Relaxed structures from a DFT study of the reaction H(g) + H* → H2(g) (abstraction by a radical) at a surface N atom on H-covered AlN(000-1)

They can include metastable forms and reference structures, such as a clean host or a free molecule. Learned potentials proposed many of the starting structures, and made any amorphous part.

A slab (Al48H27N51), relaxed in r2SCAN+rVV10 with the first 45 atoms held:
126
Lattice="10.7519 0 0 -5.3759 9.3114 0 0 0 25" pbc="T T F"
H 0.842 0.057 6
H 2.317 0.795 6
H 7.594 2.252 6
H 6.218 3.161 6
H 7.692 3.899 6
H 2.218 5.356 6
H 0.842 6.265 6
H 2.317 7.003 6
H -3.158 8.459 6
N 1.792 0 6.337
N 7.168 3.104 6.337
N 1.792 6.208 6.337
H 7.168 0 6.707
H -0.896 1.552 6.707
H 4.48 1.552 6.707
H 1.792 3.104 6.707
H -0.896 4.656 6.707
H 4.48 4.656 6.707
H -3.584 6.208 6.707
H -0.896 7.76 6.707
H 4.48 7.76 6.707
Al 1.792 0 8.287
Al 7.168 0 8.287
Al -0.896 1.552 8.287
Al 4.48 1.552 8.287
Al 1.792 3.104 8.287
Al 7.168 3.104 8.287
Al -0.896 4.656 8.287
Al 4.48 4.656 8.287
Al -3.584 6.208 8.287
Al 1.792 6.208 8.287
Al -0.896 7.76 8.287
Al 4.48 7.76 8.287
N 3.584 0 8.875
N 8.96 0 8.875
N 0.896 1.552 8.875
N 6.272 1.552 8.875
N -1.792 3.104 8.875
N 3.584 3.104 8.875
N 0.896 4.656 8.875
N 6.272 4.656 8.875
N -1.792 6.208 8.875
N 3.584 6.208 8.875
N -4.48 7.76 8.875
N 0.896 7.76 8.875
Al 8.96 0 10.748
Al 3.584 3.104 10.749
Al -1.792 6.208 10.749
Al 3.578 0 10.763
Al 0.899 1.547 10.763
Al 6.275 1.557 10.763
Al 8.954 3.104 10.763
Al 0.899 4.661 10.763
Al 6.275 4.651 10.763
Al 3.578 6.208 10.763
Al -4.477 7.764 10.763
Al 0.899 7.755 10.763
N 1.792 0 11.393
N 7.168 0 11.37
N -0.896 1.552 11.37
N 4.48 1.552 11.37
N 1.792 3.104 11.37
N 7.168 3.104 11.393
N -0.896 4.656 11.37
N 4.48 4.655 11.37
N -3.584 6.208 11.369
N 1.792 6.207 11.393
N -0.896 7.759 11.37
N 4.48 7.76 11.37
Al 7.158 0 13.246
Al 4.485 1.543 13.246
Al -0.891 1.561 13.246
Al 1.781 3.104 13.246
Al -0.891 4.647 13.246
Al 4.485 4.665 13.245
Al 7.158 6.207 13.246
Al -0.891 7.769 13.246
Al 4.485 7.751 13.245
Al 1.792 0 13.29
Al 7.168 3.104 13.29
Al 1.792 6.208 13.29
N 3.6 0 13.874
N 8.96 0 13.874
N 6.264 1.538 13.874
N 0.888 1.565 13.874
N -1.776 3.104 13.874
N 3.584 3.104 13.874
N 0.888 4.642 13.874
N 6.264 4.669 13.874
N -1.792 6.208 13.874
N 3.6 6.208 13.874
N 6.264 7.746 13.874
N 0.888 7.773 13.874
Al 8.96 0 15.732
Al 3.584 3.104 15.732
Al -1.792 6.208 15.732
Al 3.517 0 15.766
Al 0.929 1.494 15.766
Al 6.305 1.61 15.766
Al 8.893 3.104 15.766
Al 6.305 4.598 15.766
Al 0.929 4.713 15.766
Al 3.517 6.208 15.766
Al 0.929 7.702 15.766
Al -4.447 7.817 15.766
N 1.792 0 16.31
N 7.167 0 16.333
N -0.896 1.552 16.333
N 4.48 1.552 16.333
N 1.792 3.104 16.334
N 7.168 3.104 16.309
N -0.896 4.655 16.333
N 4.48 4.656 16.333
N -3.585 6.208 16.333
N 1.792 6.208 16.309
N -0.896 7.76 16.333
N 4.48 7.759 16.333
H 7.182 0 17.355
H 9.848 1.539 17.356
H 4.472 1.565 17.355
H 1.807 3.104 17.356
H 4.473 4.643 17.355
H -0.903 4.668 17.355
H -3.569 6.208 17.356
H -0.903 7.747 17.355
H 4.472 7.772 17.356

A slab (Al48H28N51, net moment 1 μB), relaxed in r2SCAN+rVV10 with the first 45 atoms held:
127
Lattice="10.7519 0 0 -5.3759 9.3114 0 0 0 25" pbc="T T F"
H 0.842 0.057 6
H 2.317 0.795 6
H 7.594 2.252 6
H 6.218 3.161 6
H 7.692 3.899 6
H 2.218 5.356 6
H 0.842 6.265 6
H 2.317 7.003 6
H -3.158 8.459 6
N 1.792 0 6.337
N 7.168 3.104 6.337
N 1.792 6.208 6.337
H 7.168 0 6.707
H -0.896 1.552 6.707
H 4.48 1.552 6.707
H 1.792 3.104 6.707
H -0.896 4.656 6.707
H 4.48 4.656 6.707
H -3.584 6.208 6.707
H -0.896 7.76 6.707
H 4.48 7.76 6.707
Al 1.792 0 8.287
Al 7.168 0 8.287
Al -0.896 1.552 8.287
Al 4.48 1.552 8.287
Al 1.792 3.104 8.287
Al 7.168 3.104 8.287
Al -0.896 4.656 8.287
Al 4.48 4.656 8.287
Al -3.584 6.208 8.287
Al 1.792 6.208 8.287
Al -0.896 7.76 8.287
Al 4.48 7.76 8.287
N 3.584 0 8.875
N 8.96 0 8.875
N 0.896 1.552 8.875
N 6.272 1.552 8.875
N -1.792 3.104 8.875
N 3.584 3.104 8.875
N 0.896 4.656 8.875
N 6.272 4.656 8.875
N -1.792 6.208 8.875
N 3.584 6.208 8.875
N -4.48 7.76 8.875
N 0.896 7.76 8.875
Al 8.96 0 10.75
Al 0.895 1.539 10.762
Al 6.283 1.558 10.762
Al 3.584 3.104 10.752
Al 8.955 3.104 10.767
Al 0.895 4.668 10.762
Al 6.283 4.65 10.762
Al -1.792 6.208 10.75
Al 3.573 6.215 10.762
Al -4.478 7.763 10.767
Al 0.898 7.756 10.767
Al -1.803 9.304 10.762
N 1.792 0 11.397
N 7.169 0.001 11.371
N 4.483 1.546 11.356
N -0.896 1.55 11.371
N 1.785 3.104 11.356
N 7.168 3.104 11.397
N -0.896 4.657 11.371
N 4.483 4.662 11.356
N -3.583 6.207 11.371
N 1.792 6.208 11.397
N -0.897 7.759 11.371
N 4.479 7.76 11.371
Al 4.509 1.501 13.237
Al 1.733 3.104 13.237
Al 4.509 4.707 13.237
Al 1.793 0.002 13.301
Al -0.896 1.559 13.25
Al 7.166 3.104 13.301
Al -0.896 4.648 13.25
Al 1.793 6.206 13.301
Al 7.162 6.211 13.25
Al -0.89 7.763 13.25
Al 4.486 7.756 13.25
Al 1.786 9.308 13.25
N 3.584 3.104 13.616
N 8.96 0 13.874
N 6.264 1.534 13.877
N 0.884 1.567 13.877
N -1.776 3.104 13.869
N 0.884 4.64 13.877
N 6.264 4.673 13.877
N -1.792 6.208 13.874
N 3.603 6.21 13.877
N 6.264 7.746 13.869
N 0.888 7.773 13.869
N -1.773 9.309 13.877
Al 8.96 0 15.736
Al -1.792 6.208 15.736
Al 3.519 0.018 15.772
Al 0.943 1.505 15.772
Al 6.289 1.617 15.772
Al 8.895 3.104 15.765
Al 6.289 4.591 15.772
Al 0.944 4.703 15.772
Al 3.519 6.19 15.772
Al 0.929 7.703 15.766
Al -4.448 7.816 15.765
N 1.791 -0.001 16.288
N 7.166 0.003 16.328
N -0.892 1.553 16.327
N 7.169 3.104 16.288
N -0.892 4.655 16.327
N 1.792 6.208 16.289
N 7.166 6.205 16.328
N -0.897 7.763 16.327
N 4.479 7.756 16.328
N 4.507 1.504 16.449
N 1.737 3.104 16.449
N 4.507 4.703 16.449
Al 3.584 3.104 16.944
H 9.85 1.54 17.35
H -0.902 4.668 17.35
H 7.182 0.001 17.35
H 4.681 1.204 17.417
H 1.391 3.104 17.416
H 4.681 5.003 17.417
H -3.57 6.206 17.35
H -0.904 7.748 17.35
H 4.472 7.771 17.35
H 3.584 3.103 18.557

A slab (Al48H28N51, net moment 1 μB), relaxed in r2SCAN+rVV10 with the first 45 atoms held:
127
Lattice="10.7519 0 0 -5.3759 9.3114 0 0 0 25" pbc="T T F"
H 0.842 0.057 6
H 2.317 0.795 6
H 7.594 2.252 6
H 6.218 3.161 6
H 7.692 3.899 6
H 2.218 5.356 6
H 0.842 6.265 6
H 2.317 7.003 6
H -3.158 8.459 6
N 1.792 0 6.337
N 7.168 3.104 6.337
N 1.792 6.208 6.337
H 7.168 0 6.707
H -0.896 1.552 6.707
H 4.48 1.552 6.707
H 1.792 3.104 6.707
H -0.896 4.656 6.707
H 4.48 4.656 6.707
H -3.584 6.208 6.707
H -0.896 7.76 6.707
H 4.48 7.76 6.707
Al 1.792 0 8.287
Al 7.168 0 8.287
Al -0.896 1.552 8.287
Al 4.48 1.552 8.287
Al 1.792 3.104 8.287
Al 7.168 3.104 8.287
Al -0.896 4.656 8.287
Al 4.48 4.656 8.287
Al -3.584 6.208 8.287
Al 1.792 6.208 8.287
Al -0.896 7.76 8.287
Al 4.48 7.76 8.287
N 3.584 0 8.875
N 8.96 0 8.875
N 0.896 1.552 8.875
N 6.272 1.552 8.875
N -1.792 3.104 8.875
N 3.584 3.104 8.875
N 0.896 4.656 8.875
N 6.272 4.656 8.875
N -1.792 6.208 8.875
N 3.584 6.208 8.875
N -4.48 7.76 8.875
N 0.896 7.76 8.875
Al 8.96 0 10.749
Al 3.584 3.104 10.749
Al -1.792 6.208 10.749
Al 3.578 0 10.763
Al 0.899 1.547 10.763
Al 6.275 1.557 10.763
Al 8.954 3.104 10.763
Al 0.899 4.661 10.763
Al 6.275 4.651 10.763
Al 3.578 6.208 10.763
Al -4.477 7.764 10.763
Al 0.899 7.755 10.763
N 1.792 0 11.393
N 7.168 0 11.37
N -0.896 1.552 11.37
N 4.48 1.552 11.371
N 1.792 3.104 11.37
N 7.168 3.104 11.393
N -0.896 4.656 11.37
N 4.48 4.655 11.371
N -3.584 6.208 11.37
N 1.792 6.208 11.393
N -0.896 7.759 11.37
N 4.48 7.76 11.37
Al 7.158 0 13.246
Al 4.485 1.543 13.247
Al -0.891 1.561 13.246
Al 1.782 3.104 13.247
Al -0.891 4.647 13.246
Al 4.485 4.664 13.247
Al 7.158 6.208 13.246
Al -0.891 7.768 13.246
Al 4.485 7.751 13.246
Al 1.792 -0.001 13.29
Al 7.168 3.104 13.291
Al 1.792 6.208 13.29
N 3.6 0 13.875
N 8.96 0 13.876
N 6.264 1.538 13.875
N 0.888 1.565 13.873
N -1.776 3.104 13.875
N 3.584 3.104 13.877
N 0.888 4.643 13.874
N 6.264 4.669 13.875
N -1.792 6.208 13.876
N 3.6 6.208 13.875
N 6.264 7.746 13.875
N 0.888 7.773 13.875
Al 8.96 0 15.734
Al 3.584 3.104 15.736
Al -1.792 6.208 15.734
Al 3.517 0 15.767
Al 0.928 1.493 15.764
Al 6.306 1.61 15.767
Al 8.894 3.104 15.767
Al 6.306 4.598 15.767
Al 0.928 4.715 15.765
Al 3.517 6.208 15.767
Al 0.929 7.703 15.767
Al -4.447 7.816 15.767
N 1.792 0 16.309
N 7.167 0 16.335
N -0.895 1.552 16.335
N 4.481 1.55 16.333
N 1.787 3.104 16.328
N 7.169 3.104 16.309
N -0.895 4.655 16.335
N 4.481 4.658 16.333
N -3.584 6.207 16.335
N 1.792 6.208 16.309
N -0.896 7.76 16.335
N 4.48 7.759 16.335
H 7.182 0.001 17.357
H 9.853 1.54 17.357
H 4.472 1.565 17.356
H 1.799 3.103 17.352
H 4.473 4.643 17.355
H -0.899 4.668 17.357
H -3.57 6.207 17.357
H -0.903 7.748 17.357
H 4.473 7.771 17.357
H 3.319 3.146 18.757

A slab (Al48H28N51, net moment 1 μB), relaxed in r2SCAN+rVV10 with the first 45 atoms held:
127
Lattice="10.7519 0 0 -5.3759 9.3114 0 0 0 25" pbc="T T F"
H 0.842 0.057 6
H 2.317 0.795 6
H 7.594 2.252 6
H 6.218 3.161 6
H 7.692 3.899 6
H 2.218 5.356 6
H 0.842 6.265 6
H 2.317 7.003 6
H -3.158 8.459 6
N 1.792 0 6.337
N 7.168 3.104 6.337
N 1.792 6.208 6.337
H 7.168 0 6.707
H -0.896 1.552 6.707
H 4.48 1.552 6.707
H 1.792 3.104 6.707
H -0.896 4.656 6.707
H 4.48 4.656 6.707
H -3.584 6.208 6.707
H -0.896 7.76 6.707
H 4.48 7.76 6.707
Al 1.792 0 8.287
Al 7.168 0 8.287
Al -0.896 1.552 8.287
Al 4.48 1.552 8.287
Al 1.792 3.104 8.287
Al 7.168 3.104 8.287
Al -0.896 4.656 8.287
Al 4.48 4.656 8.287
Al -3.584 6.208 8.287
Al 1.792 6.208 8.287
Al -0.896 7.76 8.287
Al 4.48 7.76 8.287
N 3.584 0 8.875
N 8.96 0 8.875
N 0.896 1.552 8.875
N 6.272 1.552 8.875
N -1.792 3.104 8.875
N 3.584 3.104 8.875
N 0.896 4.656 8.875
N 6.272 4.656 8.875
N -1.792 6.208 8.875
N 3.584 6.208 8.875
N -4.48 7.76 8.875
N 0.896 7.76 8.875
Al 8.96 0 10.749
Al 3.584 3.104 10.749
Al -1.792 6.208 10.749
Al 3.578 0 10.763
Al 0.899 1.547 10.763
Al 6.275 1.557 10.763
Al 8.954 3.104 10.763
Al 0.899 4.661 10.763
Al 6.275 4.651 10.763
Al 3.578 6.208 10.763
Al -4.477 7.764 10.763
Al 0.899 7.755 10.763
N 1.792 0 11.393
N 7.168 0 11.37
N -0.896 1.552 11.37
N 4.48 1.552 11.37
N 1.792 3.104 11.37
N 7.168 3.104 11.394
N -0.896 4.656 11.37
N 4.48 4.656 11.37
N -3.584 6.208 11.37
N 1.792 6.208 11.393
N -0.896 7.759 11.371
N 4.48 7.76 11.371
Al 7.158 0 13.247
Al 4.486 1.542 13.246
Al -0.891 1.561 13.246
Al 1.782 3.104 13.246
Al -0.891 4.647 13.246
Al 4.486 4.665 13.246
Al 7.158 6.208 13.247
Al -0.891 7.768 13.247
Al 4.485 7.751 13.247
Al 1.792 -0.001 13.291
Al 7.168 3.104 13.292
Al 1.792 6.208 13.29
N 3.6 0 13.875
N 8.96 0 13.876
N 6.264 1.538 13.875
N 0.888 1.565 13.874
N -1.776 3.104 13.875
N 3.585 3.104 13.873
N 0.888 4.643 13.874
N 6.264 4.67 13.875
N -1.792 6.208 13.876
N 3.6 6.208 13.875
N 6.264 7.746 13.876
N 0.888 7.773 13.876
Al 8.959 0 15.734
Al 3.586 3.104 15.73
Al -1.793 6.208 15.734
Al 3.517 0.001 15.767
Al 0.928 1.492 15.766
Al 6.305 1.61 15.767
Al 8.893 3.104 15.767
Al 6.305 4.598 15.767
Al 0.927 4.715 15.765
Al 3.518 6.207 15.767
Al 0.928 7.703 15.767
Al -4.447 7.816 15.767
N 1.792 0 16.31
N 7.167 0 16.335
N -0.896 1.552 16.335
N 4.48 1.552 16.334
N 1.791 3.104 16.322
N 7.168 3.104 16.309
N -0.896 4.655 16.335
N 4.48 4.656 16.334
N -3.585 6.207 16.335
N 1.792 6.208 16.309
N -0.896 7.76 16.335
N 4.48 7.759 16.335
H 7.182 0.001 17.357
H 9.85 1.54 17.357
H 4.469 1.569 17.357
H 1.816 3.107 17.351
H 4.469 4.639 17.356
H -0.902 4.667 17.357
H -3.57 6.207 17.357
H -0.904 7.748 17.357
H 4.473 7.771 17.357
H 2.275 3.224 19.05

A slab (Al48H26N51, net moment 1 μB), relaxed in r2SCAN+rVV10 with the first 45 atoms held:
125
Lattice="10.7519 0 0 -5.3759 9.3114 0 0 0 25" pbc="T T F"
H 0.842 0.057 6
H 2.317 0.795 6
H 7.594 2.252 6
H 6.218 3.161 6
H 7.692 3.899 6
H 2.218 5.356 6
H 0.842 6.265 6
H 2.317 7.003 6
H -3.158 8.459 6
N 1.792 0 6.337
N 7.168 3.104 6.337
N 1.792 6.208 6.337
H 7.168 0 6.707
H -0.896 1.552 6.707
H 4.48 1.552 6.707
H 1.792 3.104 6.707
H -0.896 4.656 6.707
H 4.48 4.656 6.707
H -3.584 6.208 6.707
H -0.896 7.76 6.707
H 4.48 7.76 6.707
Al 1.792 0 8.287
Al 7.168 0 8.287
Al -0.896 1.552 8.287
Al 4.48 1.552 8.287
Al 1.792 3.104 8.287
Al 7.168 3.104 8.287
Al -0.896 4.656 8.287
Al 4.48 4.656 8.287
Al -3.584 6.208 8.287
Al 1.792 6.208 8.287
Al -0.896 7.76 8.287
Al 4.48 7.76 8.287
N 3.584 0 8.875
N 8.96 0 8.875
N 0.896 1.552 8.875
N 6.272 1.552 8.875
N -1.792 3.104 8.875
N 3.584 3.104 8.875
N 0.896 4.656 8.875
N 6.272 4.656 8.875
N -1.792 6.208 8.875
N 3.584 6.208 8.875
N -4.48 7.76 8.875
N 0.896 7.76 8.875
Al 8.96 -0.001 10.748
Al -1.792 6.208 10.748
Al 3.579 -0.001 10.762
Al 0.899 1.548 10.765
Al 6.276 1.557 10.763
Al 3.583 3.104 10.751
Al 8.953 3.104 10.763
Al 0.899 4.659 10.765
Al 6.276 4.651 10.763
Al 3.579 6.208 10.762
Al -4.478 7.764 10.763
Al 0.898 7.755 10.763
N 7.168 0 11.37
N 4.481 1.551 11.367
N 9.854 1.551 11.369
N 1.792 3.104 11.376
N 7.168 3.104 11.395
N -0.898 4.656 11.369
N 4.481 4.657 11.367
N -3.584 6.208 11.37
N 1.792 6.209 11.392
N -0.896 7.759 11.371
N 4.48 7.76 11.371
N -3.584 9.31 11.392
Al 7.158 0 13.247
Al 4.489 1.538 13.242
Al -0.898 1.56 13.244
Al -0.897 4.647 13.244
Al 4.49 4.67 13.242
Al 7.157 6.208 13.247
Al -0.891 7.768 13.248
Al 4.485 7.751 13.248
Al 1.783 3.104 13.26
Al 7.167 3.104 13.293
Al 1.795 6.213 13.289
Al -3.581 9.306 13.289
N 3.6 0 13.876
N 8.958 -0.001 13.877
N 6.265 1.537 13.876
N 0.883 1.557 13.864
N -1.777 3.104 13.876
N 3.598 3.104 13.858
N 0.883 4.651 13.864
N 6.265 4.671 13.876
N -1.794 6.208 13.877
N 3.6 6.208 13.876
N 6.264 7.744 13.876
N 0.888 7.775 13.876
Al 3.602 3.104 15.724
Al -1.796 6.21 15.736
Al 3.58 9.309 15.736
Al 3.516 0.003 15.769
Al 0.918 1.477 15.767
Al 6.306 1.609 15.769
Al 8.895 3.104 15.77
Al 6.307 4.598 15.769
Al 0.918 4.73 15.767
Al 3.516 6.205 15.769
Al 0.926 7.707 15.769
Al -4.45 7.812 15.769
N 1.784 3.104 16.128
N 7.165 0.001 16.337
N 9.851 1.548 16.338
N 4.482 1.551 16.337
N 7.169 3.104 16.309
N -0.901 4.659 16.338
N 4.482 4.657 16.337
N 1.791 6.215 16.312
N 7.165 6.207 16.338
N -0.898 7.762 16.335
N 4.478 7.757 16.335
N -3.585 9.304 16.312
H 7.18 0.001 17.359
H 9.849 1.538 17.36
H 4.469 1.57 17.358
H 4.468 4.637 17.358
H -0.903 4.669 17.36
H -3.572 6.207 17.36
H -0.905 7.749 17.357
H 4.471 7.77 17.357
